Relaxed structures: Fd-3m ZnGa2O4(100) on P42/nmc ZrO2(001)

2 cells of ZnGa2O4(100) on 5 of ZrO2(001), with [010] along [120]; the film is strained by −3.4% and −3.4% in the plane and +4.1% along its normal. The learned potential PET-MAD placed the film on the substrate, for up to three pairs of terminations. DFT then relaxed up to 6 Å on each side of the interface, with the rest of the substrate held and the rest of the film rigid, and the same atoms of each slab alone.

The strained slab of Fd-3m ZnGa2O4(100) alone (36 Ga, 72 O and 18 Zn atoms), relaxed in r2SCAN+rVV10:
126
Lattice="3.5958 7.1917 0 -7.1917 3.5958 0 0 0 33.6" pbc="T T F"
O -4.162 6.492 6.731
O -3.018 1.583 6.84
O 0.209 2.095 6.784
Ga -1.382 1.871 7.338
O -0.883 5.826 7.312
Ga -2.623 6.1 7.293
Zn -5.601 6.161 7.913
Zn -0.236 7.693 8.055
O -1.687 3.086 8.982
O 2.824 7.377 9.014
Ga -0.739 4.836 9.054
O -3.482 8.518 9.093
O -2.624 5.499 9.173
O 1.017 4.017 9.261
O -5.21 4.613 9.3
Ga -2.617 10.169 9.304
Ga -3.438 3.775 9.376
Ga 2.009 5.68 9.379
O -0.832 9.305 9.367
O 0.237 6.502 9.495
Zn -1.244 1.599 10.302
Zn -3.07 7.061 10.304
O -0.699 4.763 11.216
O -3.572 3.794 11.302
O 1.838 5.592 11.321
O -2.499 10.195 11.281
Ga 0.98 3.84 11.354
Ga -5.276 4.757 11.386
Ga 0.103 6.527 11.423
Ga -0.806 9.211 11.394
O 0.196 2.075 11.512
O -4.492 6.516 11.521
O -1.619 7.461 11.551
O 0.926 8.32 11.551
Zn -2.099 4.311 12.476
Zn -3.921 9.699 12.508
O 1.026 3.759 13.416
O -5.317 4.837 13.416
O 0.077 6.634 13.416
O -0.772 9.152 13.416
Ga 0.101 2.051 13.557
Ga -4.393 6.546 13.557
Ga -1.697 7.444 13.557
Ga 1 8.344 13.557
O -1.671 2.861 13.698
O -2.62 5.736 13.699
O 2.774 7.533 13.699
O -3.469 8.255 13.698
Zn -4.843 3.398 14.64
Zn 0.55 5.196 14.64
O 0.011 2.025 15.582
O -4.305 6.57 15.584
O -1.787 7.419 15.582
O 1.089 8.368 15.584
Ga -1.697 2.948 15.723
Ga -2.596 5.646 15.725
Ga 2.798 7.444 15.725
Ga -3.495 8.342 15.723
O -3.406 3.873 15.865
O -0.888 4.721 15.864
O 1.987 5.671 15.865
O -2.686 10.114 15.864
Zn -5.744 6.096 16.807
Zn -0.35 7.894 16.807
O -1.721 3.039 17.749
O -2.57 5.557 17.749
O 2.824 7.355 17.749
O -3.519 8.432 17.749
Ga -3.495 3.849 17.89
Ga -0.798 4.748 17.89
Ga 1.899 5.647 17.89
Ga -2.596 10.142 17.89
O 0.976 3.938 18.032
O -5.267 4.659 18.032
O 0.127 6.457 18.032
O -0.822 9.331 18.032
Zn -1.248 1.6 18.974
Zn -3.045 6.994 18.974
O -3.584 3.823 19.915
O -0.709 4.772 19.917
O 1.809 5.621 19.915
O -2.507 10.166 19.917
Ga 1 3.848 20.058
Ga -5.293 4.746 20.056
Ga 0.1 6.544 20.056
Ga -0.798 9.242 20.058
O 0.189 2.075 20.198
O -4.484 6.518 20.197
O -1.608 7.469 20.198
O 0.91 8.316 20.197
Zn -2.125 4.23 21.128
Zn -3.923 9.624 21.128
O 1.028 3.762 22.084
O -5.338 4.837 22.084
O 0.056 6.634 22.084
O -0.77 9.155 22.084
Ga 0.095 2.083 22.218
Ga -4.377 6.545 22.209
Ga -1.703 7.477 22.218
Ga 1.016 8.342 22.209
O -2.559 5.735 22.291
O 2.835 7.533 22.291
O -1.649 2.84 22.389
O -3.447 8.233 22.389
Zn -4.988 3.346 23.3
Zn 0.405 5.144 23.3
O -4.247 6.46 24.149
O 1.147 8.258 24.149
Ga -2.5 5.561 24.204
Ga 2.894 7.359 24.204
O -3.472 3.918 24.441
O 1.922 5.715 24.441
O -0.006 1.961 24.46
O -1.804 7.355 24.46
Ga -1.78 2.829 24.612
O -0.954 4.573 24.613
Ga -3.578 8.223 24.612
O -2.752 9.967 24.613
Zn -5.55 6.002 25.574
Zn -0.156 7.8 25.574
O -2.822 2.321 26.341
Ga -4.046 3.587 26.272
Ga 1.348 5.385 26.272
O -4.62 7.715 26.341
O -5.17 4.712 26.888
O 0.223 6.51 26.888

The interface (36 Ga, 142 O, 18 Zn and 35 Zr atoms), relaxed in r2SCAN+rVV10:
231
Lattice="3.5958 7.1917 0 -7.1917 3.5958 0 0 0 51.2" pbc="T T F"
O -5.412 3.603 6.564
O -1.817 3.603 6.564
O 1.779 3.603 6.564
O -1.817 7.199 6.564
O 1.779 7.199 6.564
Zr -1.815 1.804 7.512
Zr -5.41 5.4 7.512
Zr -1.815 5.4 7.512
Zr 1.781 5.4 7.512
Zr -1.815 8.995 7.512
O -3.612 1.808 8.449
O -0.016 1.808 8.449
O -3.612 5.404 8.449
O -0.016 5.404 8.449
O -3.612 9 8.449
O -5.41 3.605 9.181
O -1.815 3.605 9.181
O 1.781 3.605 9.181
O -1.815 7.201 9.181
O 1.781 7.201 9.181
Zr -3.615 3.597 10.152
Zr -0.019 3.597 10.152
Zr -3.615 7.193 10.152
Zr -0.019 7.193 10.152
Zr 3.577 7.193 10.152
O -0.006 1.799 11.157
O -3.602 5.395 11.157
O -0.006 5.395 11.157
O -3.602 8.991 11.157
O -0.006 8.991 11.157
O -5.395 3.596 11.762
O -1.799 3.596 11.762
O 1.796 3.596 11.762
O -1.8 7.192 11.762
O 1.796 7.192 11.762
Zr -1.798 1.798 12.771
Zr -5.394 5.394 12.771
Zr -1.798 5.394 12.771
Zr 1.798 5.394 12.771
Zr -1.798 8.99 12.771
O -3.596 1.798 13.812
O 0 1.798 13.812
O -3.596 5.394 13.812
O 0 5.394 13.812
O -3.596 8.99 13.812
O -5.394 3.596 14.331
O -1.798 3.596 14.331
O 1.798 3.596 14.331
O -1.798 7.192 14.331
O 1.798 7.192 14.331
Zr 0 0 15.372
Zr -3.596 3.596 15.372
Zr 0 3.596 15.372
Zr -3.596 7.192 15.372
Zr 0 7.192 15.372
O -3.596 1.798 16.413
O 0 1.798 16.413
O -3.596 5.394 16.413
O 0 5.394 16.413
O -3.596 8.99 16.413
O -5.394 3.596 16.931
O -1.798 3.596 16.931
O 1.798 3.596 16.931
O -1.798 7.192 16.931
O 1.798 7.192 16.931
Zr -1.798 1.798 17.972
Zr -5.394 5.394 17.972
Zr -1.798 5.394 17.972
Zr 1.798 5.394 17.972
Zr -1.798 8.99 17.972
O 0.009 1.796 18.975
O -0.008 5.403 19.002
O -3.593 8.947 19.017
O 0.002 8.957 19.002
O -3.604 5.397 19.061
O -5.395 3.577 19.494
O -1.82 3.602 19.49
O 1.788 3.586 19.534
O -1.802 7.171 19.593
O 1.801 7.156 19.559
Zr -0.047 3.52 20.542
Zr -7.161 3.597 20.573
Zr -3.603 3.641 20.569
Zr -3.62 7.214 20.579
Zr 0.016 7.172 20.594
O -0.328 1.761 21.458
O -3.655 1.83 21.557
O -0.004 5.323 21.609
O -3.617 8.991 21.634
O -3.543 5.426 21.743
O -1.863 3.59 22.087
O -5.41 3.729 22.054
O -5.405 7.122 22.104
O 1.674 7.123 22.248
O -1.752 7.201 22.255
Zr -1.661 9.1 23.049
Zr -1.728 5.324 23.125
Zr 1.709 5.294 23.112
Zr -1.771 1.759 23.226
Zr -5.003 5.502 23.402
O 0.243 1.694 23.9
O -0.058 8.734 24.133
O -0.049 5.525 24.221
O -3.553 9.043 24.279
O -3.219 5.834 24.531
O -1.807 3.447 24.63
O -5.013 3.682 24.57
O 1.578 3.709 24.706
Ga -6.855 3.627 24.876
O 2.116 7.589 25.034
Ga -0.189 3.859 25.377
Zn -3.466 2.858 25.677
Zn -4.585 8.387 25.987
Ga -2.852 5.927 26.476
O -1 5.115 26.727
O -1.926 7.59 26.705
O -0.079 2.456 26.791
O -6.567 3.529 26.816
Ga -1.214 0.754 26.894
O -3.804 4.326 27.04
Ga -0.224 6.864 27.041
Ga -5.586 5.16 27.15
O 1.599 6.075 27.118
O -4.524 6.799 27.115
O 0.628 8.655 27.11
Zn -2.322 9.094 27.926
Zn -0.582 3.836 28.181
O -1.148 0.649 28.931
O -5.437 5.171 29.03
O -2.889 5.958 29.023
O -0.047 6.926 28.995
Ga -2.874 1.528 29.123
Ga -3.691 4.251 29.094
Ga 1.707 6.034 29.099
Ga -4.508 6.932 29.122
O -4.559 2.482 29.233
O -3.761 8.726 29.23
O -2.024 3.282 29.272
O 0.924 4.253 29.274
Zn 0.284 1.07 30.202
Zn -1.499 6.469 30.215
O -2.835 1.627 31.134
O -3.685 4.145 31.134
O 1.709 5.943 31.134
O -4.633 7.021 31.134
Ga -4.609 2.437 31.276
Ga -1.912 3.336 31.276
Ga 0.785 4.235 31.276
Ga -3.71 8.73 31.276
O -0.139 2.526 31.418
O -6.381 3.247 31.417
O -0.987 5.045 31.417
O -1.936 7.92 31.418
Zn -4.16 5.583 32.359
Zn 1.234 7.381 32.359
O -4.699 2.411 33.301
O -1.824 3.361 33.303
O 0.695 4.209 33.301
O -3.622 8.755 33.303
Ga -0.114 2.436 33.444
Ga -6.408 3.335 33.442
Ga -1.014 5.133 33.442
Ga -1.912 7.83 33.444
O -0.925 0.664 33.583
O -5.598 5.107 33.583
O -2.723 6.058 33.583
O -0.205 6.905 33.583
Zn -3.263 2.887 34.526
Zn 2.131 4.685 34.526
O -0.089 2.347 35.468
O -6.431 3.425 35.467
O -1.038 5.223 35.467
O -1.887 7.741 35.468
Ga -1.013 0.639 35.608
Ga -5.508 5.134 35.609
Ga -2.811 6.033 35.608
Ga -0.114 6.932 35.609
O -2.785 1.45 35.75
O -3.734 4.324 35.751
O 1.659 6.122 35.751
O -4.583 6.843 35.75
Zn -0.564 3.785 36.692
Zn -2.362 9.179 36.692
O -1.103 0.614 37.634
O -5.42 5.159 37.636
O -2.901 6.007 37.634
O -0.026 6.957 37.636
Ga -2.812 1.537 37.775
Ga -3.71 4.234 37.777
Ga 1.684 6.032 37.777
Ga -4.61 6.931 37.775
O -4.521 2.462 37.916
O -2.002 3.309 37.916
O 0.873 4.26 37.916
O -3.8 8.703 37.916
Zn 0.307 1.165 38.846
Zn -1.491 6.559 38.846
O -2.843 1.622 39.798
O -3.69 4.131 39.816
O 1.703 5.929 39.816
O -4.641 7.016 39.798
Ga -4.606 2.41 39.928
Ga -1.903 3.32 39.946
Ga 0.787 4.208 39.928
Ga -3.701 8.714 39.946
O -6.364 3.266 39.992
O -0.97 5.064 39.992
O -0.146 2.558 40.106
O -1.944 7.951 40.106
Zn -4.274 5.569 41.029
Zn 1.12 7.367 41.029
Ga -6.436 3.478 41.879
O -1.831 3.468 41.943
Ga -1.042 5.276 41.879
O -3.629 8.862 41.943
O -4.744 2.491 42.092
O 0.65 4.289 42.092
O -0.973 0.636 42.215
O -2.771 6.03 42.215
O -5.705 5.147 42.264
O -0.312 6.945 42.264
Ga -0.154 2.525 42.409
Ga -1.952 7.918 42.409
Zn -3.385 3.377 43.137
Zn 2.009 5.175 43.137
Ga -1.267 0.671 44.163
O -0.731 2.33 44.22
Ga -3.065 6.065 44.163
O -2.529 7.724 44.22
O -3.489 4.464 44.633
O 1.905 6.262 44.633

The strained slab of Fd-3m ZnGa2O4(100) alone (36 Ga, 72 O and 18 Zn atoms), relaxed in r2SCAN+rVV10:
126
Lattice="3.5958 7.1917 0 -7.1917 3.5958 0 0 0 33.6" pbc="T T F"
O -4.843 2.482 6.717
O -2.02 3.283 6.771
O 1.204 3.8 6.827
Ga -0.432 3.518 7.33
O 2.666 6.75 7.297
Ga -2.786 10.071 7.276
Zn -3.404 2.813 7.898
Zn 2.022 4.88 8.04
Ga -1.073 0.546 9.039
O -0.124 2.295 8.97
O -1.038 5.192 8.997
O -1.924 7.646 9.079
O -6.379 3.477 9.158
O 0.767 8.555 9.247
O -3.793 4.362 9.286
Ga -2.789 5.997 9.289
Ga -5.564 5.201 9.362
O -4.574 6.862 9.353
Ga -0.223 6.89 9.365
O 1.549 6.069 9.48
Zn -0.567 3.78 10.29
Zn -2.337 9.106 10.288
O -1.113 0.617 11.202
Ga -2.791 1.539 11.341
O -5.43 5.182 11.288
O -2.906 5.971 11.266
O -0.053 6.978 11.307
Ga -3.727 4.218 11.371
Ga 1.683 6.044 11.408
Ga -4.6 6.956 11.38
O -4.511 2.459 11.507
O -2.007 3.304 11.498
O 0.86 4.251 11.537
O -3.787 8.706 11.536
Zn 0.288 1.069 12.462
Zn -1.487 6.469 12.494
O -2.836 1.62 13.401
O -3.685 4.138 13.401
O 1.709 5.936 13.401
O -4.634 7.014 13.401
Ga -4.609 2.43 13.542
Ga -1.913 3.329 13.543
Ga 0.784 4.228 13.542
Ga -3.71 8.723 13.543
O -0.139 2.519 13.684
O -6.381 3.24 13.684
O -0.988 5.038 13.684
O -1.937 7.913 13.684
Zn -4.16 5.575 14.626
Zn 1.233 7.373 14.626
O -4.699 2.404 15.568
O -1.824 3.354 15.569
O 0.694 4.202 15.568
O -3.622 8.747 15.569
Ga -0.115 2.429 15.711
Ga -6.408 3.328 15.709
Ga -1.014 5.125 15.709
Ga -1.913 7.823 15.711
O -5.599 5.1 15.85
O -0.205 6.898 15.85
O -0.925 0.657 15.85
O -2.723 6.05 15.85
Zn -3.263 2.88 16.793
Zn 2.131 4.678 16.793
O -0.089 2.34 17.735
O -6.432 3.418 17.734
O -1.038 5.216 17.734
O -1.887 7.734 17.735
Ga -1.014 0.632 17.875
Ga -5.508 5.127 17.875
Ga -2.812 6.026 17.875
Ga -0.115 6.925 17.875
O -2.786 1.442 18.017
O -3.735 4.317 18.017
O 1.659 6.115 18.017
O -4.584 6.836 18.017
Zn -0.565 3.777 18.959
Zn -2.362 9.171 18.959
O -1.104 0.606 19.901
O -5.42 5.152 19.903
O -2.901 6 19.901
O -0.026 6.949 19.903
Ga -2.812 1.53 20.042
Ga -3.711 4.227 20.044
Ga 1.683 6.025 20.044
Ga -4.61 6.923 20.042
O -4.521 2.455 20.183
O -2.003 3.302 20.183
O 0.872 4.253 20.183
O -3.801 8.696 20.183
Zn 0.307 1.158 21.113
Zn -1.491 6.552 21.113
O -2.844 1.615 22.064
O -3.691 4.124 22.083
O 1.703 5.922 22.083
O -4.642 7.008 22.064
Ga -4.607 2.403 22.194
Ga -1.903 3.313 22.213
Ga 0.787 4.201 22.194
Ga -3.701 8.706 22.213
O -6.364 3.259 22.259
O -0.97 5.057 22.259
O -0.147 2.55 22.373
O -1.945 7.944 22.373
Zn -4.274 5.562 23.296
Zn 1.12 7.36 23.296
Ga -6.436 3.471 24.146
Ga -1.043 5.269 24.146
O -1.832 3.461 24.21
O -3.63 8.855 24.21
O -4.744 2.484 24.359
O 0.65 4.282 24.359
O -0.973 0.629 24.482
O -5.706 5.139 24.53
O -2.771 6.023 24.482
O -0.312 6.937 24.53
Ga -0.154 2.517 24.676
Ga -1.952 7.911 24.676
Zn -3.385 3.37 25.404
Zn 2.009 5.168 25.404
Ga -1.268 0.664 26.43
Ga -3.066 6.057 26.43
O -0.732 2.323 26.487
O -2.53 7.717 26.487
O -3.489 4.456 26.9
O 1.904 6.254 26.9
